Relaxed point defects in WN4Ge2 (P63/mmc)

Each is one defect in a periodic cell, named by the atoms that it adds and removes. Nearby atoms may have rearranged, and its site needn't be the most stable one. Unless it was free, the lattice is the bulk crystal's, which may come from another functional.

One N vacancy (Ge36N71W18, charge -3), loosely relaxed in r2SCAN+rVV10:
125
Lattice="8.9891 0 0 4.4946 7.7848 0 0 0 20.1341" pbc="T T T"
N 1.5 0.866 1.333
N 4.498 0.865 1.345
N 7.49 0.864 1.344
N 2.998 3.463 1.344
N 8.992 3.464 1.342
N 4.493 6.054 1.343
N 7.496 6.055 1.342
N 10.489 6.056 1.344
N 5.994 3.461 1.352
Ge 2.997 1.73 1.974
Ge 5.994 1.73 1.989
Ge 8.991 1.731 1.972
Ge 4.495 4.326 1.988
Ge 7.494 4.326 1.985
Ge 10.489 4.327 1.984
Ge 5.995 6.92 1.971
Ge 8.992 6.92 1.984
Ge 11.986 6.92 1.984
N 2.987 1.722 3.824
N 5.982 1.722 3.838
N 8.98 1.723 3.821
N 4.484 4.317 3.837
N 7.487 4.319 3.834
N 10.48 4.323 3.835
N 5.985 6.911 3.82
N 8.986 6.91 3.835
N 11.973 6.91 3.834
W 10.475 2.581 5.045
W 4.491 7.779 5.045
W 7.475 7.775 5.045
W 4.474 2.581 5.062
W 7.487 2.58 5.056
W 5.982 5.188 5.055
W 8.981 5.182 5.06
W 11.974 5.182 5.06
W 10.478 7.774 5.06
N 2.974 1.713 6.261
N 5.986 1.722 6.266
N 8.985 1.719 6.256
N 4.487 4.32 6.265
N 7.481 4.316 6.259
N 10.48 4.312 6.272
N 5.984 6.914 6.253
N 8.976 6.917 6.271
N 11.988 6.918 6.269
Ge 6.003 1.73 8.145
Ge 4.499 4.339 8.145
Ge 7.498 4.333 8.142
Ge 2.793 1.629 8.203
Ge 9.207 1.684 8.211
Ge 10.494 4.304 8.171
Ge 8.97 6.94 8.169
Ge 12.034 6.95 8.163
Ge 6.047 7.13 8.214
N 5.997 3.464 8.73
N 10.506 6.07 8.715
N 4.504 0.892 8.756
N 7.51 0.9 8.752
N 3.026 3.467 8.757
N 8.968 3.492 8.764
N 7.503 6.028 8.763
N 4.528 6.054 8.755
N 2.981 1.718 11.395
N 5.991 1.729 11.408
N 9 1.718 11.398
N 4.496 4.319 11.408
N 7.486 4.319 11.409
N 10.486 4.324 11.404
N 5.991 6.931 11.4
N 8.99 6.915 11.404
N 11.983 6.915 11.404
Ge 1.496 0.861 12.034
Ge 4.491 0.861 11.983
Ge 7.491 0.861 11.984
Ge 2.994 3.455 11.982
Ge 5.991 3.456 12.001
Ge 8.988 3.455 11.982
Ge 4.494 6.052 11.984
Ge 7.489 6.052 11.983
Ge 10.486 6.051 11.995
N 1.506 0.869 13.883
N 4.498 0.871 13.858
N 7.502 0.869 13.859
N 3.003 3.46 13.858
N 6 3.464 13.868
N 8.998 3.46 13.858
N 4.504 6.062 13.859
N 7.496 6.062 13.859
N 10.495 6.059 13.863
W 0.01 0.006 15.077
W 3.012 0.006 15.077
W 6.005 0.009 15.069
W 1.511 2.605 15.077
W 4.506 2.602 15.072
W 7.505 2.602 15.072
W 3.01 5.197 15.069
W 6.006 5.199 15.072
W 9 5.196 15.069
N 1.506 0.869 16.291
N 4.504 0.869 16.284
N 7.497 0.869 16.285
N 3.005 3.466 16.284
N 6.001 3.464 16.284
N 8.996 3.466 16.284
N 4.501 6.058 16.285
N 7.5 6.057 16.285
N 10.495 6.059 16.28
Ge 4.495 0.863 18.146
Ge 7.49 0.862 18.146
Ge 2.996 3.458 18.146
Ge 5.992 3.457 18.144
Ge 8.988 3.458 18.146
Ge 4.494 6.052 18.146
Ge 7.49 6.052 18.146
Ge 10.487 6.052 18.141
Ge 1.498 0.862 18.151
N 2.997 1.728 18.758
N 5.992 1.728 18.757
N 8.987 1.728 18.757
N 4.495 4.322 18.757
N 7.49 4.322 18.757
N 10.487 4.323 18.755
N 5.992 6.916 18.758
N 8.989 6.917 18.754
N 11.984 6.917 18.755

One N vacancy (Ge36N71W18, charge -1), loosely relaxed in r2SCAN+rVV10:
125
Lattice="8.9891 0 0 4.4946 7.7848 0 0 0 20.1341" pbc="T T T"
N 1.494 0.86 1.332
N 4.49 0.86 1.339
N 7.483 0.86 1.338
N 2.992 3.454 1.339
N 5.987 3.454 1.343
N 8.986 3.457 1.334
N 4.488 6.046 1.338
N 7.489 6.049 1.334
N 10.484 6.05 1.334
Ge 2.991 1.724 1.967
Ge 5.986 1.724 1.972
Ge 8.984 1.726 1.956
Ge 4.488 4.318 1.972
Ge 7.487 4.32 1.965
Ge 10.483 4.321 1.964
Ge 5.989 6.913 1.955
Ge 8.986 6.914 1.965
Ge 11.98 6.914 1.965
N 2.978 1.712 3.824
N 5.967 1.714 3.83
N 8.971 1.718 3.812
N 4.475 4.302 3.83
N 7.476 4.31 3.821
N 10.473 4.318 3.822
N 5.977 6.899 3.811
N 8.98 6.904 3.823
N 11.971 6.905 3.822
W 7.469 2.574 5.037
W 10.464 2.579 5.03
W 5.971 5.171 5.039
W 8.974 5.176 5.042
W 11.968 5.174 5.045
W 7.467 7.759 5.033
W 10.473 7.768 5.045
W 13.474 7.771 5.032
W 4.465 2.571 5.06
N 8.976 1.726 6.239
N 7.472 4.307 6.243
N 5.986 6.895 6.241
N 11.987 6.914 6.247
N 2.938 1.69 6.262
N 5.979 1.712 6.264
N 4.478 4.312 6.261
N 10.471 4.316 6.26
N 8.976 6.905 6.259
Ge 2.72 1.606 8.142
Ge 5.996 1.727 8.14
Ge 9.184 1.855 8.136
Ge 4.494 4.326 8.137
Ge 7.483 4.326 8.109
Ge 10.514 4.364 8.148
Ge 9.017 6.937 8.145
Ge 12.084 6.975 8.116
Ge 6.166 7.026 8.156
N 4.444 0.893 8.732
N 7.601 0.931 8.705
N 2.995 3.428 8.733
N 5.994 3.459 8.738
N 4.591 6.095 8.708
N 10.567 6.116 8.719
N 8.979 3.574 8.77
N 7.572 5.996 8.769
N 2.983 1.722 11.403
N 5.994 1.729 11.408
N 9.004 1.724 11.404
N 4.496 4.324 11.41
N 7.488 4.322 11.421
N 10.489 4.328 11.411
N 5.995 6.933 11.405
N 8.993 6.918 11.411
N 11.989 6.921 11.409
Ge 1.499 0.864 12.043
Ge 4.493 0.864 11.993
Ge 7.495 0.866 11.997
Ge 2.995 3.459 11.994
Ge 5.992 3.458 12.004
Ge 8.991 3.461 11.994
Ge 4.498 6.056 11.996
Ge 7.493 6.054 11.994
Ge 10.491 6.056 12.002
N 1.506 0.871 13.894
N 4.499 0.873 13.87
N 7.503 0.873 13.872
N 3.004 3.462 13.871
N 5.999 3.465 13.876
N 9 3.463 13.872
N 4.506 6.063 13.872
N 7.498 6.064 13.872
N 10.497 6.062 13.874
W 0.009 0.007 15.093
W 3.009 0.007 15.093
W 6.003 0.009 15.086
W 1.509 2.605 15.093
W 4.504 2.603 15.088
W 7.502 2.603 15.088
W 3.008 5.197 15.086
W 6.003 5.199 15.088
W 8.999 5.198 15.086
N 1.507 0.871 16.309
N 4.504 0.871 16.303
N 7.498 0.871 16.303
N 3.006 3.467 16.304
N 6.001 3.466 16.303
N 8.997 3.468 16.304
N 4.502 6.06 16.303
N 7.501 6.06 16.304
N 10.496 6.061 16.3
Ge 1.497 0.863 18.178
Ge 4.494 0.863 18.173
Ge 7.489 0.863 18.173
Ge 2.996 3.458 18.174
Ge 5.992 3.458 18.172
Ge 8.988 3.458 18.174
Ge 4.493 6.052 18.173
Ge 7.49 6.052 18.174
Ge 10.486 6.053 18.17
N 2.996 1.728 18.773
N 5.991 1.728 18.773
N 8.987 1.728 18.774
N 4.494 4.322 18.773
N 7.489 4.322 18.774
N 10.486 4.323 18.771
N 5.991 6.916 18.774
N 8.988 6.917 18.771
N 11.984 6.918 18.771

One W vacancy (Ge36N72W17, charge -3, atomic moments summing to 0.8 μB), loosely relaxed in r2SCAN+rVV10:
125
Lattice="8.9891 0 0 4.4946 7.7848 0 0 0 20.1341" pbc="T T T"
N 1.489 0.861 1.346
N 4.494 0.872 1.345
N 3.001 3.458 1.346
N 5.991 3.46 1.348
N 8.991 3.465 1.268
N 7.494 6.056 1.269
N 10.489 6.057 1.277
N 7.499 0.862 1.352
N 4.494 6.065 1.352
Ge 7.504 4.334 1.947
Ge 10.477 4.333 1.945
Ge 8.99 6.909 1.944
Ge 2.985 1.725 1.987
Ge 6.002 1.726 1.987
Ge 8.989 1.745 2.013
Ge 4.495 4.337 1.987
Ge 6.004 6.915 2.014
Ge 11.978 6.917 2.022
N 2.956 1.703 3.836
N 6.005 1.705 3.837
N 8.98 1.883 3.819
N 4.481 4.345 3.837
N 7.49 4.324 3.81
N 10.469 4.326 3.808
N 6.119 6.833 3.819
N 11.863 6.847 3.825
N 8.982 6.901 3.807
W 4.479 2.583 5.032
W 7.518 2.619 5.032
W 10.422 2.614 5.032
W 6.027 5.196 5.032
W 8.981 5.184 5.032
W 11.93 5.206 5.032
W 7.475 7.713 5.032
W 10.477 7.723 5.032
N 2.956 1.703 6.228
N 6.005 1.705 6.227
N 8.98 1.883 6.245
N 4.482 4.345 6.227
N 6.119 6.833 6.246
N 11.863 6.847 6.239
N 7.491 4.324 6.255
N 10.469 4.326 6.257
N 8.982 6.902 6.258
Ge 11.978 6.918 8.042
Ge 2.986 1.725 8.077
Ge 6.003 1.727 8.077
Ge 8.99 1.745 8.051
Ge 4.495 4.337 8.077
Ge 7.505 4.335 8.117
Ge 10.478 4.334 8.119
Ge 6.004 6.916 8.05
Ge 8.991 6.91 8.12
N 1.49 0.862 8.719
N 4.495 0.873 8.72
N 7.499 0.862 8.713
N 3.001 3.458 8.718
N 5.991 3.461 8.716
N 4.495 6.065 8.712
N 8.991 3.466 8.796
N 7.495 6.057 8.796
N 10.489 6.058 8.787
N 2.994 1.73 11.426
N 5.99 1.73 11.426
N 8.986 1.728 11.429
N 4.492 4.324 11.426
N 7.486 4.323 11.431
N 10.487 4.324 11.43
N 5.989 6.92 11.429
N 8.987 6.921 11.43
N 11.984 6.92 11.429
Ge 1.495 0.864 12.018
Ge 4.492 0.865 12.021
Ge 7.488 0.864 12.019
Ge 2.994 3.459 12.021
Ge 5.989 3.459 12.021
Ge 8.986 3.459 12.014
Ge 4.492 6.055 12.019
Ge 7.488 6.055 12.014
Ge 10.485 6.055 12.016
N 1.504 0.872 13.888
N 4.5 0.873 13.889
N 7.496 0.872 13.888
N 3.003 3.466 13.889
N 5.998 3.466 13.889
N 8.995 3.467 13.887
N 4.5 6.061 13.888
N 7.497 6.062 13.887
N 10.493 6.062 13.887
W 0.01 0.01 15.099
W 3.006 0.009 15.099
W 6.003 0.009 15.099
W 1.508 2.605 15.099
W 4.505 2.605 15.099
W 7.501 2.605 15.099
W 3.006 5.2 15.099
W 6.003 5.2 15.099
W 8.999 5.199 15.099
N 1.504 0.872 16.31
N 4.5 0.873 16.31
N 7.496 0.872 16.31
N 3.003 3.466 16.31
N 5.998 3.467 16.31
N 8.995 3.467 16.312
N 4.5 6.061 16.31
N 7.497 6.062 16.312
N 10.493 6.062 16.311
Ge 1.495 0.864 18.18
Ge 4.492 0.865 18.178
Ge 7.489 0.864 18.18
Ge 2.995 3.459 18.177
Ge 5.99 3.459 18.177
Ge 8.987 3.459 18.184
Ge 4.492 6.055 18.18
Ge 7.488 6.055 18.184
Ge 10.486 6.055 18.183
N 2.994 1.73 18.772
N 5.99 1.73 18.772
N 8.987 1.728 18.77
N 4.492 4.324 18.773
N 7.486 4.323 18.768
N 10.487 4.324 18.769
N 5.989 6.92 18.77
N 8.987 6.922 18.769
N 11.984 6.92 18.769

One interstitial W atom (Ge36N72W19, charge +2), loosely relaxed in r2SCAN+rVV10:
127
Lattice="8.9891 0 0 4.4946 7.7848 0 0 0 20.1341" pbc="T T T"
Ge 3.175 1.835 0.604
N 1.628 0.941 0.698
N 7.346 0.81 1.24
N 4.372 5.96 1.237
N 8.94 3.493 1.309
N 7.49 6.003 1.314
N 4.477 0.859 1.395
Ge 8.974 1.657 1.361
N 5.954 3.439 1.421
N 2.979 3.454 1.389
Ge 5.917 6.948 1.363
N 10.439 6.03 1.543
Ge 5.958 1.715 2.041
Ge 4.462 4.305 2.039
Ge 7.453 4.306 2.02
Ge 10.449 4.258 2.044
Ge 8.91 6.925 2.045
Ge 11.978 6.918 2.033
W 1.416 0.823 3.124
N 5.975 1.695 3.909
N 4.455 4.326 3.907
N 7.472 4.313 3.901
N 10.459 4.273 3.933
N 8.929 6.92 3.934
N 11.985 6.919 3.934
N 2.981 1.718 3.957
N 8.955 1.698 4.06
N 5.952 6.909 4.059
W 4.458 2.573 5.114
W 7.457 2.58 5.137
W 5.965 5.168 5.137
W 8.968 5.176 5.131
W 11.943 5.177 5.135
W 10.455 7.752 5.135
W 10.464 2.599 5.261
W 7.484 7.761 5.261
W 13.43 7.753 5.288
N 5.964 1.707 6.333
N 4.463 4.31 6.332
N 7.466 4.311 6.34
N 2.999 1.732 6.425
N 10.461 4.352 6.382
N 9 6.881 6.382
N 11.909 6.875 6.389
N 8.948 1.734 6.453
N 5.975 6.882 6.452
Ge 5.983 1.722 8.209
Ge 4.481 4.323 8.209
Ge 7.482 4.322 8.218
Ge 2.993 1.73 8.295
Ge 8.975 1.73 8.316
Ge 10.476 4.329 8.261
Ge 5.984 6.911 8.316
Ge 8.985 6.911 8.261
Ge 11.965 6.91 8.268
N 4.5 0.858 8.842
N 7.463 0.857 8.846
N 2.991 3.472 8.841
N 5.98 3.455 8.792
N 4.472 6.038 8.846
N 1.494 0.864 8.88
N 8.974 3.475 8.852
N 7.494 6.037 8.852
N 10.474 6.049 8.871
N 3.004 1.734 11.393
N 6.004 1.735 11.396
N 8.997 1.735 11.395
N 4.505 4.332 11.396
N 7.5 4.33 11.393
N 10.494 4.33 11.394
N 6.001 6.924 11.395
N 8.997 6.923 11.394
N 11.995 6.925 11.4
Ge 1.507 0.87 11.994
Ge 4.505 0.869 11.983
Ge 7.499 0.87 11.996
Ge 3.006 3.467 11.983
Ge 6.003 3.466 11.986
Ge 8.997 3.467 11.99
Ge 4.503 6.06 11.996
Ge 7.501 6.058 11.99
Ge 10.495 6.059 11.989
N 1.518 0.879 13.864
N 4.52 0.877 13.85
N 7.519 0.877 13.865
N 3.017 3.48 13.85
N 6.021 3.479 13.852
N 9.012 3.476 13.859
N 4.517 6.077 13.865
N 7.513 6.07 13.859
N 10.511 6.071 13.861
W 4.526 2.617 15.043
W 0.028 0.019 15.078
W 3.021 0.016 15.059
W 6.023 0.014 15.064
W 1.522 2.614 15.059
W 7.517 2.614 15.064
W 3.021 5.213 15.065
W 6.019 5.208 15.064
W 9.016 5.209 15.07
N 4.508 0.891 16.248
N 3.024 3.462 16.249
N 1.544 0.894 16.304
N 7.515 0.887 16.282
N 6.014 3.475 16.266
N 9.015 3.472 16.278
N 4.523 6.069 16.282
N 7.512 6.075 16.278
N 10.508 6.069 16.295
Ge 4.581 0.849 18.062
Ge 7.5 0.868 18.136
Ge 3.026 3.543 18.063
Ge 6.017 3.474 18.116
Ge 9.001 3.481 18.13
Ge 4.503 6.061 18.136
Ge 7.516 6.053 18.129
Ge 1.499 0.865 18.151
Ge 10.503 6.063 18.167
N 6.01 1.748 18.75
N 8.993 1.749 18.781
N 3.089 1.783 18.76
N 4.519 4.33 18.752
N 7.505 4.333 18.757
N 10.513 4.319 18.765
N 6.012 6.913 18.779
N 8.997 6.945 18.764
N 12.005 6.931 18.761

One interstitial W atom (Ge36N72W19, charge +1, atomic moments summing to 0.8 μB), loosely relaxed in r2SCAN+rVV10:
127
Lattice="8.9891 0 0 4.4946 7.7848 0 0 0 20.1341" pbc="T T T"
N 1.594 0.919 0.633
Ge 3.142 1.815 0.646
N 7.334 0.81 1.238
N 4.363 5.947 1.232
N 8.927 3.488 1.301
N 7.477 6 1.312
N 4.475 0.848 1.389
Ge 8.965 1.649 1.405
N 5.946 3.435 1.423
N 2.972 3.455 1.384
Ge 5.899 6.943 1.4
N 10.431 6.021 1.539
Ge 7.445 4.303 2.029
Ge 11.971 6.914 2.036
Ge 5.952 1.713 2.056
Ge 10.437 4.247 2.06
Ge 4.457 4.3 2.054
Ge 8.903 6.915 2.058
W 1.441 0.836 3.137
N 5.981 1.706 3.919
N 4.468 4.328 3.917
N 7.48 4.317 3.91
N 10.464 4.276 3.942
N 8.936 6.923 3.94
N 11.989 6.922 3.936
N 3.02 1.74 3.981
N 8.959 1.703 4.073
N 5.962 6.902 4.068
W 4.464 2.582 5.13
W 8.967 5.175 5.141
W 11.953 5.185 5.143
W 10.466 7.755 5.143
W 7.469 2.593 5.15
W 10.483 2.591 5.248
W 5.982 5.174 5.155
W 7.491 7.781 5.252
W 13.427 7.752 5.289
N 5.972 1.715 6.341
N 4.475 4.313 6.345
N 3.007 1.737 6.437
N 7.476 4.315 6.359
N 10.466 4.344 6.386
N 8.996 6.884 6.386
N 11.917 6.878 6.404
N 8.96 1.736 6.453
N 5.984 6.895 6.456
Ge 5.989 1.726 8.207
Ge 4.488 4.326 8.209
Ge 7.489 4.325 8.227
Ge 2.997 1.733 8.297
Ge 8.983 1.733 8.307
Ge 10.481 4.331 8.254
Ge 5.99 6.917 8.308
Ge 8.99 6.912 8.255
Ge 11.969 6.911 8.273
N 5.985 3.456 8.81
N 1.497 0.867 8.896
N 4.506 0.859 8.853
N 7.471 0.862 8.856
N 2.996 3.476 8.855
N 8.981 3.475 8.866
N 4.48 6.042 8.858
N 7.498 6.043 8.866
N 10.476 6.05 8.884
N 3.003 1.734 11.394
N 6.003 1.735 11.397
N 8.996 1.734 11.397
N 4.504 4.331 11.397
N 7.498 4.33 11.394
N 10.494 4.329 11.396
N 5.999 6.924 11.397
N 8.996 6.924 11.395
N 11.994 6.925 11.399
Ge 1.505 0.87 11.986
Ge 4.504 0.869 11.977
Ge 7.498 0.869 11.988
Ge 3.004 3.466 11.977
Ge 6.002 3.465 11.98
Ge 8.996 3.466 11.983
Ge 4.502 6.059 11.988
Ge 7.499 6.058 11.982
Ge 10.494 6.059 11.979
N 4.516 0.877 13.844
N 3.014 3.478 13.844
N 6.017 3.478 13.846
N 1.515 0.879 13.857
N 7.517 0.876 13.856
N 9.009 3.474 13.851
N 4.514 6.077 13.856
N 7.51 6.071 13.851
N 10.509 6.071 13.852
W 4.522 2.615 15.04
W 0.027 0.02 15.075
W 3.017 0.016 15.055
W 6.019 0.014 15.059
W 1.518 2.612 15.055
W 7.514 2.612 15.058
W 3.017 5.212 15.059
W 6.016 5.208 15.057
W 9.014 5.209 15.061
N 4.506 0.889 16.244
N 3.02 3.463 16.245
N 1.543 0.894 16.301
N 7.51 0.884 16.272
N 6.012 3.474 16.26
N 9.012 3.475 16.267
N 4.517 6.067 16.272
N 7.512 6.072 16.266
N 10.505 6.069 16.286
Ge 4.571 0.852 18.063
Ge 7.497 0.868 18.128
Ge 3.023 3.532 18.064
Ge 6.014 3.473 18.113
Ge 8.998 3.48 18.12
Ge 4.499 6.059 18.127
Ge 7.513 6.052 18.119
Ge 1.502 0.867 18.159
Ge 10.5 6.062 18.16
N 6.007 1.746 18.737
N 8.986 1.75 18.744
N 4.516 4.33 18.737
N 7.503 4.332 18.74
N 10.509 4.319 18.749
N 6.009 6.907 18.742
N 8.994 6.942 18.748
N 12.002 6.929 18.745
N 3.087 1.782 18.762
